Relaxed point defects in AgNa3Y4S4Se4 (Cm)

Each is one defect in a periodic cell, named by the atoms that it adds and removes. Nearby atoms may have rearranged, and its site needn't be the most stable one. Unless it was free, the lattice is the bulk crystal's, which may come from another functional.

One interstitial Na atom (Ag4Na13S16Se16Y16, charge +1), relaxed in r2SCAN:
65
Lattice="-4.7317 -8.0865 6.5914 -4.7317 8.0865 6.5914 -9.6103 0 -6.6238" pbc="T T T"
Ag -9.189 0.003 -4.214
S -9.839 -4.065 -1.714
S -9.83 -0.005 -1.722
S -2.645 -0.002 -1.693
S -9.838 4.064 -1.714
Y -10.771 -2.041 -0.094
Na -7.192 0.001 -0.118
Y -10.767 2.039 -0.098
Ag -13.962 0.009 0.137
S -11.714 -4.029 1.516
Se -8.389 -2.049 1.511
S -11.694 -0.001 1.54
S -4.636 -0.002 1.53
Se -8.39 2.049 1.513
S -11.715 4.024 1.515
Se -1.263 -1.99 1.609
Se -1.263 1.988 1.605
Y -9.501 -4.033 3.199
Na -13.124 -1.982 3.221
Y -9.493 0.001 3.206
Na -13.125 1.979 3.224
Y -9.501 4.038 3.198
Na -5.999 -2.024 3.256
Y -2.571 0.001 3.286
Na -5.995 2.025 3.252
Na -13.016 -5.607 3.353
Na -13.016 5.603 3.356
Se -17.823 -2.016 4.826
Se -17.827 2.014 4.831
Se -10.664 -6.054 4.856
S -7.346 -4.063 4.916
Se -10.669 -2.034 4.851
Se -3.552 -2.045 4.915
S -14.511 -0.004 4.886
S -7.359 0 4.88
Se -10.669 2.038 4.851
Se -3.552 2.047 4.915
S -7.346 4.058 4.915
Se -10.666 6.057 4.856
Y -8.361 -6.059 6.518
Na -4.754 -4.081 6.53
Y -15.472 -2.04 6.48
Y -8.313 -2.003 6.495
Na -11.9 0.001 6.484
Y -15.473 2.038 6.475
Y -8.313 2.003 6.5
Na -4.754 4.084 6.531
Y -8.361 6.056 6.517
Ag -11.487 -4.013 6.721
Ag -11.495 4.041 6.72
Se -13.115 -2.04 8.119
Se -5.948 -2.015 8.145
S -16.396 -0.001 8.112
S -9.288 -0.002 8.123
Se -13.117 2.039 8.123
Se -5.946 2.013 8.141
S -9.271 -4.042 8.16
S -9.274 4.037 8.159
Y -7.095 -4.027 9.828
Na -10.684 -2.031 9.785
Y -14.222 0 9.796
Y -7.072 0.004 9.788
Na -10.681 2.028 9.784
Y -7.1 4.023 9.83
Na -9.692 -0.002 12.758

One interstitial Ag atom (Ag5Na12S16Se16Y16, charge +1), loosely relaxed in r2SCAN:
65
Lattice="-4.7317 -8.0865 6.5914 -4.7317 8.0865 6.5914 -9.6103 0 -6.6238" pbc="T T T"
Ag -9.258 0 -5.287
S -9.814 -4.042 -1.692
Se -13.127 -2.024 -1.699
S -9.806 -0.005 -1.696
Se -13.133 2.022 -1.699
S -9.812 4.043 -1.692
S -2.699 0 -1.646
Y -10.761 -2.024 -0.057
Na -7.211 0.001 -0.058
Y -10.762 2.022 -0.065
Y -3.651 2.042 -0.029
Ag -13.942 0.01 0.169
Se -8.382 -6.034 1.584
S -11.728 -4.049 1.553
Se -8.389 -2.054 1.566
S -11.7 -0.001 1.588
S -4.588 -0.003 1.576
Se -8.395 2.053 1.568
S -11.729 4.044 1.552
Se -8.378 6.032 1.575
Na -5.972 -5.911 3.171
Y -16.682 -4.048 3.233
Y -9.544 -4.025 3.245
Y -16.643 0.004 3.202
Y -9.502 -0.001 3.245
Y -16.684 4.039 3.235
Y -9.544 4.034 3.244
Na -5.977 5.911 3.173
Na -13.114 -2.025 3.264
Na -5.978 -1.989 3.307
Y -2.431 0.003 3.29
Na -13.117 2.025 3.266
Na -5.98 1.987 3.291
Na -13.117 5.909 3.349
Na -13.118 -5.91 3.35
Se -10.688 -6.063 4.889
S -7.364 -4.054 4.949
Se -17.801 -2.053 4.886
Se -10.676 -2.023 4.907
S -14.495 -0.004 4.92
S -7.364 0 4.926
Se -10.673 2.029 4.906
Se -17.804 2.05 4.892
S -7.365 4.047 4.95
Se -10.691 6.066 4.888
Y -15.428 -2.057 6.523
Y -8.313 -1.999 6.538
Y -8.313 1.997 6.543
Y -15.427 2.056 6.518
Na -4.727 -4.039 6.58
Na -11.89 0.003 6.56
Na -4.725 4.038 6.577
Y -8.387 6.042 6.556
Ag -11.477 -4.059 6.716
Ag -11.48 4.094 6.731
Se -6.003 -6.055 8.186
S -9.273 -4.043 8.199
Se -5.942 -2.007 8.182
S -16.348 0 8.15
S -9.281 -0.003 8.195
Se -5.938 2.003 8.177
S -9.271 4.04 8.198
Se -6.005 6.052 8.188
Y -14.237 -0.004 9.819
Ag -9.759 0 11.755

One interstitial Y atom (Ag4Na12S16Se16Y17, charge +3), loosely relaxed in r2SCAN:
65
Lattice="-4.7317 -8.0865 6.5914 -4.7317 8.0865 6.5914 -9.6103 0 -6.6238" pbc="T T T"
Y -11.918 -3.992 -3.282
Na -8.399 -1.939 -3.296
Y -11.949 0.08 -3.26
Y -4.833 0.034 -3.227
Na -8.437 2.091 -3.222
Se -13.094 -5.989 -1.611
S -9.837 -3.955 -1.564
Se -5.916 -1.979 -1.612
S -9.829 0.021 -1.555
Se -13.143 2.061 -1.621
S -9.824 4.103 -1.593
S -2.703 0.06 -1.513
Na -7.454 -3.855 -0.248
Na -7.28 0.051 -0.051
Y -10.816 -6.02 0.043
Y -10.829 -1.957 0.049
Y -3.557 -1.981 0.007
Y -10.777 2.112 0.018
Y -10.786 6.104 0.034
Na -14.281 -4.004 0.147
Y -3.666 2.045 0.096
Na -14.275 4.148 0.051
Ag -13.916 -8.021 0.229
Ag -13.942 0.141 0.283
Ag -6.886 4.138 0.35
S -11.736 -8.025 1.694
Se -8.454 -5.985 1.719
S -11.766 -3.971 1.659
Se -8.361 -1.986 1.73
Se -1.249 -1.936 1.691
S -11.726 0.045 1.691
Se -1.28 2.034 1.652
Se -15.502 2.084 1.67
Se -8.408 2.072 1.667
S -11.734 4.095 1.666
S -4.632 -3.877 1.778
S -4.677 -0.061 1.759
Y -16.687 -3.976 3.336
Y -5.967 -1.996 3.339
Y -16.678 0.064 3.334
Y -9.57 0.061 3.317
Na -13.106 2.086 3.348
Na -5.935 2.152 3.289
Y -9.508 4.121 3.288
Y -9.65 -3.983 3.377
Na -13.172 -1.996 3.372
Na -5.988 -6.114 3.883
S -7.25 -0.082 4.869
Se -10.704 -5.986 5.029
S -7.306 -3.896 4.958
Se -10.68 -1.956 5.005
Se -3.619 -1.962 4.977
Se -17.866 -1.926 4.959
S -14.542 0.073 5.022
Se -10.58 2.078 5.018
S -7.297 4.11 5.007
Na -12.16 -0.056 6.432
Y -7.996 1.982 6.47
Y -8.356 -1.979 6.665
Ag -10.698 2.146 7.702
S -9.23 0.124 8.201
S -9.286 -3.981 8.263
Se -13.127 -1.959 8.26
Se -5.978 -1.923 8.255
Na -10.702 -1.914 9.963

One interstitial Y atom (Ag4Na12S16Se16Y17, charge +2, atomic moments summing to 0.6 μB), loosely relaxed in r2SCAN:
65
Lattice="-4.7317 -8.0865 6.5914 -4.7317 8.0865 6.5914 -9.6103 0 -6.6238" pbc="T T T"
Y -11.958 -3.97 -3.278
Na -8.414 -1.943 -3.285
Y -11.966 0.073 -3.254
Y -4.834 0.031 -3.229
Na -8.432 2.1 -3.223
Se -13.112 -5.994 -1.604
S -9.844 -3.973 -1.574
Se -5.928 -1.98 -1.612
S -9.828 0.032 -1.559
Se -13.141 2.067 -1.615
S -9.821 4.105 -1.588
S -2.709 0.054 -1.514
Na -7.467 -3.87 -0.258
Na -7.274 0.06 -0.056
Y -10.815 -6.015 0.031
Y -3.575 -1.982 0.028
Y -10.778 2.104 0.033
Na -14.287 4.146 0.048
Y -10.789 6.106 0.033
Na -14.279 -4.005 0.147
Y -10.818 -1.954 0.051
Y -3.66 2.051 0.094
Ag -13.921 -8.03 0.237
Ag -13.939 0.155 0.318
Ag -6.874 4.135 0.353
S -11.737 -8.024 1.695
Se -8.46 -5.997 1.715
S -11.756 -3.973 1.657
Se -8.351 -1.99 1.709
Se -1.252 -1.93 1.689
S -11.713 0.06 1.697
Se -1.279 2.034 1.662
Se -15.503 2.091 1.682
Se -8.383 2.081 1.66
S -11.741 4.103 1.661
S -4.643 -3.886 1.777
S -4.685 -0.036 1.752
Y -16.684 -3.977 3.339
Y -5.959 -1.989 3.341
Y -16.678 0.073 3.321
Y -9.522 0.055 3.327
Na -13.105 2.077 3.332
Na -5.934 2.157 3.314
Y -9.519 4.106 3.291
Y -9.623 -3.98 3.368
Na -13.156 -1.991 3.362
Na -5.994 -6.121 3.857
S -7.216 -0.072 4.891
Se -10.695 -5.983 5.016
S -7.29 -3.91 4.964
Se -10.667 -1.964 5
Se -17.866 -1.924 4.957
Se -3.625 -1.942 5.008
S -14.541 0.066 5.019
Se -10.612 2.065 4.973
S -7.314 4.117 5.011
Na -12.153 -0.073 6.413
Y -8.03 1.992 6.492
Y -8.336 -1.967 6.66
Ag -10.719 2.136 7.667
S -9.231 0.106 8.21
S -9.278 -3.977 8.263
Se -13.13 -1.964 8.261
Se -5.964 -1.932 8.266
Na -10.702 -1.919 9.963

S in place of one Na atom (Ag4Na11S17Se16Y16, charge +1), loosely relaxed in r2SCAN:
64
Lattice="-4.7317 -8.0865 6.5914 -4.7317 8.0865 6.5914 -9.6103 0 -6.6238" pbc="T T T"
Se -10.697 1.864 -4.845
Na -8.409 -1.985 -3.286
Y -12.049 -0.102 -3.209
S -9.791 -4.076 -1.676
Se -13.103 2.027 -1.691
S -9.783 3.794 -1.651
Se -13.142 -2.095 -1.626
S -9.855 -0.06 -1.594
S -2.624 0.033 -1.6
Na -7.285 -0.005 -0.128
Y -3.721 2.014 -0.074
Y -10.709 -2.082 -0.042
Y -3.587 -2.006 -0.016
Ag -13.916 0.052 0.123
Y -10.836 1.85 0.063
S -11.633 -4.049 1.535
S -11.698 4.025 1.512
Se -8.365 -2.064 1.609
Se -1.229 -1.985 1.637
S -4.521 0.022 1.627
Se -8.415 2.009 1.6
Se -8.395 6.013 1.559
S -11.739 -0.088 1.668
S -13.931 -4.964 3.037
Na -13.113 -1.958 3.219
Y -9.519 -4.058 3.267
Na -5.965 -2.022 3.314
Y -9.485 -0.031 3.302
Na -13.141 2.04 3.313
Na -5.972 1.989 3.315
Y -16.664 4.004 3.254
Y -9.53 4.034 3.258
Na -5.979 6.096 3.315
Se -10.709 -6.054 4.909
Se -10.7 -2.058 4.927
Se -17.824 -2.047 4.893
S -14.531 -0.049 4.933
Se -17.86 1.987 4.943
Se -10.675 2.028 4.915
Se -10.667 6.045 4.918
S -7.355 -4.067 5.011
S -7.359 -0.009 4.964
S -7.353 4.046 4.968
Y -15.459 2.012 6.547
Na -4.823 -4.07 6.555
Y -8.351 -1.992 6.556
Y -15.529 -1.94 6.62
Na -11.895 0 6.57
Y -8.327 2.015 6.569
Na -4.743 4.043 6.583
Ag -18.586 -0.108 6.727
Ag -11.488 -4.065 6.779
Ag -11.485 4.064 6.803
S -9.268 -4.057 8.229
Se -5.993 -1.983 8.196
S -16.413 -0.021 8.197
S -9.317 0 8.195
Se -13.109 2.027 8.197
Se -5.947 1.977 8.195
S -9.25 4.043 8.228
Y -7.12 -3.999 9.83
Y -14.231 -0.002 9.877
Y -7.125 0.021 9.867
Na -10.686 2.006 9.893

S in place of one Na atom (Ag4Na11S17Se16Y16, charge +3), loosely relaxed in r2SCAN:
64
Lattice="-4.7317 -8.0865 6.5914 -4.7317 8.0865 6.5914 -9.6103 0 -6.6238" pbc="T T T"
Se -10.465 1.807 -4.9
Y -11.951 -4.049 -3.305
S -8.93 1.637 -3.328
S -9.638 0.308 -1.958
Se -13.051 2.013 -1.694
S -9.813 -4.025 -1.646
Se -13.071 -2 -1.644
S -2.645 0.067 -1.582
S -9.83 4.119 -1.623
Y -3.821 2.038 -0.132
Y -10.769 2.178 0.038
Ag -14.047 7.955 0.024
Y -10.82 -2.227 0.097
Na -7.084 0.007 0.054
Ag -14.076 0.036 0.555
S -11.614 0.001 1.47
Se -8.366 -6.034 1.606
S -11.764 -4.102 1.609
Se -8.394 -2.063 1.557
Se -1.213 -1.928 1.624
S -4.593 0.037 1.583
Se -8.373 2.081 1.581
S -11.738 4.084 1.608
Se -8.379 6.046 1.594
Y -16.668 0.016 3.214
Y -16.706 -3.966 3.332
Y -9.531 -4.042 3.261
Na -13.117 -2.1 3.344
Na -5.985 -2.043 3.328
Y -2.578 -0.057 3.281
Y -9.48 0.009 3.253
Na -5.969 2.042 3.345
Na -13.117 2.064 3.33
Y -9.514 4.058 3.294
Na -13.073 5.946 3.251
Se -10.777 -6.036 4.878
Se -17.848 -1.982 4.921
Se -10.656 -2.029 4.923
S -14.514 0.005 4.949
S -7.361 -0.002 4.937
Se -17.851 1.964 4.942
Se -10.667 2.032 4.914
Se -10.679 6.075 4.931
S -7.366 -4.09 5.003
S -7.338 4.064 4.976
Na -4.734 -4.04 6.532
Na -4.775 4.055 6.55
Y -8.322 6.071 6.548
Y -15.458 -2.006 6.566
Y -8.302 -1.993 6.561
Na -11.881 0.007 6.569
Y -15.444 2.007 6.56
Y -8.314 2.007 6.561
Ag -11.417 4.054 6.735
Ag -11.504 -3.976 6.775
S -9.208 -4.083 8.227
Se -5.925 -2.06 8.217
S -16.419 -0.008 8.207
S -9.26 -0.001 8.192
Se -5.934 2.044 8.215
S -9.237 4.068 8.232
Na -10.69 -1.962 9.89
Y -14.211 0.016 9.86
Na -10.677 2.002 9.889

S in place of one Na atom (Ag4Na11S17Se16Y16, charge -1), loosely relaxed in r2SCAN:
64
Lattice="-4.7317 -8.0865 6.5914 -4.7317 8.0865 6.5914 -9.6103 0 -6.6238" pbc="T T T"
S -10.095 2.311 -4.01
Y -11.757 0.133 -3.412
Y -11.913 -3.99 -3.307
Na -8.382 -1.993 -3.26
Y -4.821 0.003 -3.307
Y -11.906 4.078 -3.236
Se -13.076 -1.935 -1.702
S -2.705 -0.008 -1.657
Se -13.085 1.997 -1.667
S -9.771 -4.032 -1.631
S -9.757 -0.06 -1.522
S -9.794 4.117 -1.519
Na -7.258 0.004 -0.077
Y -3.841 2.02 -0.098
Y -10.735 -6.025 -0.006
Y -10.764 -2.014 -0.019
Y -3.58 -1.999 0.035
Y -10.708 2.03 -0.036
Na -14.326 4.007 -0.006
Y -10.742 6.07 0.031
Na -14.25 -4.064 0.089
Ag -13.908 -0.007 0.21
Ag -6.819 -3.994 0.306
Se -8.382 -6.033 1.64
S -11.702 -4.006 1.557
Se -8.383 -2.027 1.649
S -4.556 0.015 1.648
S -11.729 4.036 1.626
Se -8.365 6.032 1.639
S -11.698 0.022 1.663
Se -8.372 2.046 1.657
Y -9.592 -4.023 3.266
Na -13.127 -2.139 3.317
Y -16.68 0.031 3.263
Y -9.513 0.002 3.31
Na -13.121 2.054 3.315
Y -9.535 4.053 3.302
Na -5.984 6.094 3.338
Na -5.961 -6.064 3.373
Na -5.936 -1.972 3.35
Na -5.935 1.961 3.363
Se -10.804 -6.047 4.852
Se -17.853 -2.033 4.913
Se -17.77 2.073 4.871
S -7.421 -4.039 4.979
Se -10.691 -2.022 4.97
S -14.522 0.002 4.972
S -7.377 0.003 4.994
Se -10.666 2.045 4.966
S -7.354 4.041 5.008
Se -10.665 6.048 4.969
Y -8.318 -2.015 6.586
Ag -18.29 -0.103 6.588
Na -11.924 0.01 6.583
Y -8.317 2.018 6.614
Ag -11.473 -4.079 6.785
Se -5.974 -6.725 7.314
Se -5.961 -2.001 8.228
S -16.371 -0.009 8.22
S -9.293 -0.007 8.231
Se -5.939 1.983 8.215
Se -5.931 6.018 8.235
S -9.212 -4.077 8.266
S -9.268 4.044 8.253

S in place of one Na atom (Ag4Na11S17Se16Y16, charge -3), relaxed in r2SCAN:
64
Lattice="-4.7317 -8.0865 6.5914 -4.7317 8.0865 6.5914 -9.6103 0 -6.6238" pbc="T T T"
Ag -9.222 0.149 -6.164
Y -11.506 0.17 -3.396
Y -4.853 -0.001 -3.291
S -9.678 2.039 -2.936
Se -13.059 -1.933 -1.784
S -2.722 -0.021 -1.684
Se -12.982 1.975 -1.691
Se -6.116 2.018 -1.74
S -9.829 -4.112 -1.634
S -9.606 -0.444 -1.42
Y -10.377 2.049 -0.376
Na -14.273 -3.972 -0.113
Y -3.854 2.01 -0.057
Na -14.227 3.979 -0.08
Y -10.83 -6.048 -0.01
Y -10.876 -2.095 0.049
Y -3.55 -1.983 -0.018
Na -7.172 -0.09 -0.022
Y -10.907 6.128 0.047
Ag -13.878 -0.013 0.189
Ag -6.846 -4.019 0.327
Se -8.439 -6.038 1.621
S -11.8 -4.081 1.614
S -11.655 0.047 1.609
S -4.528 -0.041 1.616
Se -8.277 2.025 1.636
S -11.681 3.985 1.57
Se -8.416 -2.089 1.671
Se -8.412 6.09 1.652
Y -16.245 -4.208 3.235
Na -13.099 2.046 3.246
Y -9.512 4.036 3.22
Y -9.651 -4.057 3.293
Na -13.095 -1.996 3.296
Na -5.939 -1.967 3.309
Y -16.695 -0.026 3.264
Y -9.509 0.006 3.255
Na -5.824 1.969 3.349
Y -16.648 4.068 3.263
Na -13.089 5.943 3.342
Na -5.942 6.064 3.302
Na -6.019 -6.099 3.377
Se -17.811 -2.066 4.827
S -7.461 -4.015 4.911
Se -10.686 -1.98 4.949
Se -10.657 2.043 4.929
S -7.37 -0.004 4.959
S -14.559 0.076 4.968
S -7.33 4.024 4.967
Se -10.654 5.981 4.954
S -14.342 -3.581 5.175
Na -12.003 0.022 6.535
Y -8.322 -2.046 6.58
Y -8.301 2.008 6.564
Ag -11.498 -4.059 6.754
Se -6.146 -6.065 7.619
S -9.247 -4.022 8.248
Se -5.896 -1.964 8.156
S -9.289 0.005 8.185
Se -5.947 1.992 8.193
S -9.246 4.035 8.211
Se -5.866 6.034 8.157
S -16.465 0.041 8.26
Se -8.24 2.019 11.473

S in place of one Na atom (Ag4Na11S17Se16Y16, charge +2, atomic moments summing to 0.7 μB), relaxed in r2SCAN:
64
Lattice="-4.7317 -8.0865 6.5914 -4.7317 8.0865 6.5914 -9.6103 0 -6.6238" pbc="T T T"
Se -10.531 1.913 -4.83
Y -11.954 -4.023 -3.325
S -8.949 1.611 -3.286
Y -11.977 4.109 -3.248
S -9.656 0.272 -1.914
S -9.811 -4.009 -1.656
Se -13.073 2.005 -1.681
Se -13.09 -1.983 -1.641
S -2.634 0.048 -1.595
S -9.834 4.114 -1.612
Na -7.079 -0.003 0.043
Y -10.786 2.175 0.039
Y -10.825 -2.209 0.072
Ag -14.035 -0.002 0.678
S -11.608 -0.002 1.486
Se -8.38 -6.028 1.589
S -11.757 -4.085 1.592
Se -8.404 -2.057 1.554
Se -1.229 -1.925 1.645
S -4.592 0.038 1.576
Se -8.383 2.071 1.57
S -11.746 4.083 1.602
Se -8.374 6.04 1.601
Na -13.077 5.965 3.231
Y -9.53 -4.055 3.258
Na -13.127 -2.111 3.346
Na -5.978 -2.048 3.315
Y -2.581 -0.051 3.278
Y -9.472 0.011 3.258
Na -5.975 2.033 3.341
Na -13.13 2.084 3.327
Y -9.516 4.05 3.287
Se -10.756 -6.05 4.879
Se -17.862 -1.995 4.902
Se -10.655 -2.031 4.905
S -14.515 0.011 4.918
S -7.352 -0.012 4.938
Se -17.844 2.005 4.917
Se -10.67 2.025 4.904
Se -10.669 6.078 4.92
S -7.351 -4.083 4.99
S -7.34 4.062 4.968
Y -8.522 -6.06 6.441
Na -4.71 -4.027 6.545
Y -15.456 2.008 6.536
Y -8.323 2.009 6.547
Y -15.466 -1.993 6.551
Y -8.31 -2.004 6.552
Na -11.894 0.001 6.563
Na -4.774 4.065 6.558
Y -8.311 6.067 6.551
Ag -18.627 -0.094 6.679
Ag -11.439 4.038 6.746
Ag -11.456 -4 6.805
S -9.192 -4.1 8.222
Se -5.951 -2.065 8.213
S -16.4 -0.021 8.176
S -9.271 -0.002 8.176
Se -5.953 2.042 8.203
S -9.25 4.059 8.221
Y -14.209 0.011 9.847
Y -7.084 0.011 9.846
Na -10.69 -1.966 9.889
Na -10.681 2.008 9.885

S in place of one Na atom (Ag4Na11S17Se16Y16, charge -2, atomic moments summing to 0.7 μB), loosely relaxed in r2SCAN:
64
Lattice="-4.7317 -8.0865 6.5914 -4.7317 8.0865 6.5914 -9.6103 0 -6.6238" pbc="T T T"
Y -11.612 0.147 -3.376
Y -4.85 -0.004 -3.297
S -9.786 2.237 -3.2
Se -13.054 -1.938 -1.749
S -2.709 -0.023 -1.681
Se -13.037 1.987 -1.683
Se -6.058 2.014 -1.695
S -9.814 -4.09 -1.632
S -9.649 -0.309 -1.466
Y -10.489 2.056 -0.316
Na -14.252 -3.989 -0.05
Y -3.775 2.004 -0.054
Y -10.804 -6.046 0.002
Y -10.811 -2.07 0.026
Y -3.554 -1.996 -0.01
Na -7.175 -0.074 -0.021
Na -14.261 3.991 -0.049
Y -10.856 6.132 0.062
Ag -13.894 -0.023 0.197
Ag -6.842 -4.014 0.346
Se -8.42 -6.041 1.631
S -11.757 -4.044 1.595
S -4.497 -0.024 1.639
S -11.654 0.054 1.592
Se -8.314 2.037 1.616
S -11.691 3.985 1.56
Se -8.397 -2.074 1.671
Se -8.403 6.074 1.65
Y -16.436 -4.125 3.242
Y -9.521 4.036 3.237
Y -9.624 -4.055 3.293
Na -13.107 -2.029 3.302
Na -5.925 -1.966 3.329
Y -16.693 0.006 3.263
Y -9.51 0.014 3.26
Na -13.096 2.045 3.254
Na -5.872 1.962 3.338
Y -16.647 4.069 3.267
Na -13.096 5.977 3.346
Na -5.96 6.077 3.31
Na -5.993 -6.09 3.368
S -7.428 -4.031 4.95
Se -17.826 -2.046 4.863
Se -17.829 2.036 4.863
Se -10.657 2.04 4.935
Se -10.68 -1.994 4.952
S -14.551 0.048 4.974
S -7.37 -0.002 4.963
S -7.334 4.027 4.97
Se -10.655 5.996 4.958
S -14.389 -3.693 5.183
Y -8.317 -2.026 6.577
Na -11.966 0.015 6.558
Y -8.305 2.013 6.573
Ag -11.455 -4.079 6.736
Ag -18.6 -0.082 6.748
Se -6.026 -6.239 7.633
Se -5.916 -1.983 8.186
S -9.285 0.002 8.198
Se -5.944 1.988 8.201
S -9.249 4.039 8.222
Se -5.891 6.039 8.191
S -9.214 -4.036 8.263
S -16.466 0.031 8.253

S in place of one Ag atom (Ag3Na12S17Se16Y16, charge +3), loosely relaxed in r2SCAN:
64
Lattice="-4.7317 -8.0865 6.5914 -4.7317 8.0865 6.5914 -9.6103 0 -6.6238" pbc="T T T"
S -9.47 -0.003 -6.087
S -7.632 0.007 -5.174
Se -10.632 -1.787 -5.114
Se -10.637 1.784 -5.111
Y -12.035 -4.161 -3.216
Y -12.029 4.152 -3.226
S -9.841 -4.029 -1.683
Se -13.123 -2.031 -1.689
S -9.815 -0.005 -1.664
Se -13.124 2.031 -1.691
S -9.841 4.031 -1.681
S -2.525 0.001 -1.606
Y -10.731 -5.97 -0.105
Y -10.738 5.967 -0.101
Y -10.764 -2.016 -0.008
Na -7.183 0.002 -0.013
Y -10.764 2.01 -0.015
Ag -6.72 -3.97 0.203
Ag -14 0.041 0.293
S -11.749 -4.069 1.576
Se -8.383 -2.072 1.578
S -11.715 -0.003 1.623
S -4.506 -0.004 1.59
Se -8.387 2.068 1.584
S -11.746 4.058 1.575
Y -9.538 -4.037 3.26
Na -13.102 -2.026 3.297
Na -5.978 -1.983 3.309
Y -9.503 -0.006 3.286
Na -13.104 2.026 3.302
Na -5.978 1.98 3.304
Y -9.538 4.046 3.26
Na -13.107 -5.933 3.44
Y -2.464 0.001 3.407
Na -13.104 5.932 3.436
Se -10.651 -6.111 4.898
Se -10.676 -2.061 4.947
Se -17.867 -1.961 4.911
S -7.351 0 4.942
Se -17.875 1.956 4.925
Se -10.672 2.061 4.944
Se -10.653 6.114 4.897
S -7.341 -4.078 4.957
S -14.563 -0.006 5.008
S -7.34 4.069 4.957
Y -8.352 -6.074 6.525
Na -4.732 -4.015 6.55
Y -8.295 -2.014 6.535
Na -11.9 0.002 6.539
Y -8.296 2.011 6.543
Na -4.739 4.014 6.537
Y -8.352 6.07 6.521
Ag -11.482 -4.072 6.812
S -9.199 -4.108 8.214
Se -5.941 -2.057 8.232
Se -13.195 -1.992 8.174
S -9.256 -0.004 8.174
Se -13.198 1.989 8.182
Se -5.938 2.062 8.228
S -9.198 4.103 8.215
Na -10.677 -2.027 9.833
Y -7.052 0.007 9.824
Na -10.673 2.029 9.828
Y -14.017 -0.004 9.993

S in place of one Ag atom (Ag3Na12S17Se16Y16, charge +1), relaxed in r2SCAN:
64
Lattice="-4.7317 -8.0865 6.5914 -4.7317 8.0865 6.5914 -9.6103 0 -6.6238" pbc="T T T"
S -9.75 -0.029 -5.31
Y -12.017 -4.106 -3.217
Y -12.029 -0.005 -3.243
Y -12.012 4.123 -3.221
S -9.804 -4.004 -1.707
Se -13.132 -1.994 -1.662
Se -13.128 1.999 -1.669
S -9.803 4.008 -1.701
S -9.822 0.004 -1.646
S -2.68 -0.007 -1.641
Y -3.76 -1.997 -0.121
Na -7.237 0 -0.079
Y -3.737 1.987 -0.122
Y -10.748 -2.035 -0.028
Y -10.746 2.042 -0.024
Ag -6.767 -4.058 0.284
Ag -14.038 0.034 0.371
Se -1.292 1.936 1.475
S -11.729 4.073 1.545
S -11.716 -4.06 1.551
Se -8.38 -2.034 1.586
S -11.696 -0.001 1.607
S -4.565 0.003 1.602
Se -8.377 2.039 1.58
Y -9.518 -4.042 3.228
Y -16.662 -0.007 3.233
Y -9.53 4.031 3.224
Na -13.102 -6.037 3.277
Na -13.091 -2.058 3.278
Na -5.969 -1.99 3.308
Y -9.499 0.012 3.28
Na -5.969 2.001 3.302
Na -13.092 2.068 3.277
Na -13.117 6.051 3.278
Se -10.743 6.054 4.847
Se -10.733 -6.054 4.859
Se -17.806 -1.97 4.931
Se -10.646 -2.049 4.917
S -14.458 0.004 4.89
S -7.35 -0.003 4.946
Se -17.801 1.969 4.924
Se -10.657 2.052 4.92
S -7.362 -4.072 4.959
S -7.372 4.074 4.954
Na -4.693 -4.047 6.523
Y -15.415 -2.017 6.516
Na -11.872 -0.005 6.528
Y -15.409 2.028 6.518
Y -8.302 2.016 6.545
Na -4.713 4.043 6.513
Y -8.293 -2.019 6.558
Ag -11.472 -4.046 6.805
S -16.296 0.017 8.126
Se -6.074 6.124 8.054
S -9.212 -4.089 8.216
Se -13.066 -2.067 8.172
Se -5.928 -2.08 8.209
S -9.247 0.002 8.178
Se -13.059 2.058 8.169
Se -5.941 2.078 8.212
S -9.219 4.078 8.214
Y -14.205 0 9.801
Na -10.665 -1.966 9.928
Na -10.663 1.961 9.932

S in place of one Ag atom (Ag3Na12S17Se16Y16, charge +2, atomic moments summing to 0.7 μB), relaxed in r2SCAN:
64
Lattice="-4.7317 -8.0865 6.5914 -4.7317 8.0865 6.5914 -9.6103 0 -6.6238" pbc="T T T"
S -9.288 0.225 -6.082
Se -10.604 1.794 -5.067
S -9.802 -4.003 -1.688
S -9.81 0.005 -1.653
Se -13.105 2.033 -1.72
S -9.825 4.051 -1.665
Se -13.143 -2.035 -1.647
S -2.546 -0.022 -1.588
Y -3.606 1.992 -0.052
Y -10.746 5.995 -0.095
Y -10.761 -2.013 -0.018
Na -7.189 0.001 -0.015
Y -10.775 2.018 -0.025
Ag -13.979 0.027 0.248
S -12.21 -7.957 1.446
S -11.738 -4.062 1.575
Se -8.387 -2.066 1.588
S -11.71 0.002 1.621
S -4.545 0.012 1.601
Se -8.396 2.072 1.584
S -11.751 4.068 1.566
Se -8.467 6.091 1.598
Se -1.281 -2.034 1.65
Y -9.53 -4.045 3.256
Na -13.104 -2.022 3.289
Na -5.977 -2.002 3.31
Y -9.505 -0.006 3.281
Na -13.12 2.039 3.277
Na -5.976 1.981 3.311
Y -9.56 4.046 3.27
Na -13.172 5.981 3.332
Na -5.95 6.059 3.284
Y -16.742 -3.924 3.363
Y -2.443 -0.071 3.371
Y -9.313 8.071 3.414
Na -13.097 -5.909 3.469
Se -10.646 -6.101 4.916
Se -10.675 -2.069 4.947
Se -17.852 -1.958 4.917
S -7.361 -0.012 4.939
Se -17.822 2.014 4.855
Se -10.692 2.036 4.926
Se -10.691 6.105 4.891
S -7.343 -4.09 4.965
S -14.542 -0.001 4.989
S -7.371 4.049 4.957
Na -4.718 -4.048 6.548
Y -8.29 -2.024 6.545
Y -8.322 1.995 6.549
Y -15.432 2.143 6.454
Na -11.901 -0.006 6.557
Na -4.771 4.053 6.557
Y -8.355 6.029 6.594
Ag -11.477 4.101 6.75
Ag -11.457 -4.095 6.808
S -9.192 -4.111 8.219
Se -5.938 -2.059 8.225
S -9.273 -0.029 8.178
Se -13.194 1.978 8.198
Se -5.937 2.007 8.18
S -9.288 4.026 8.22
Y -7.055 0.015 9.822
Na -10.661 1.999 9.848
Y -7.089 4.031 9.877
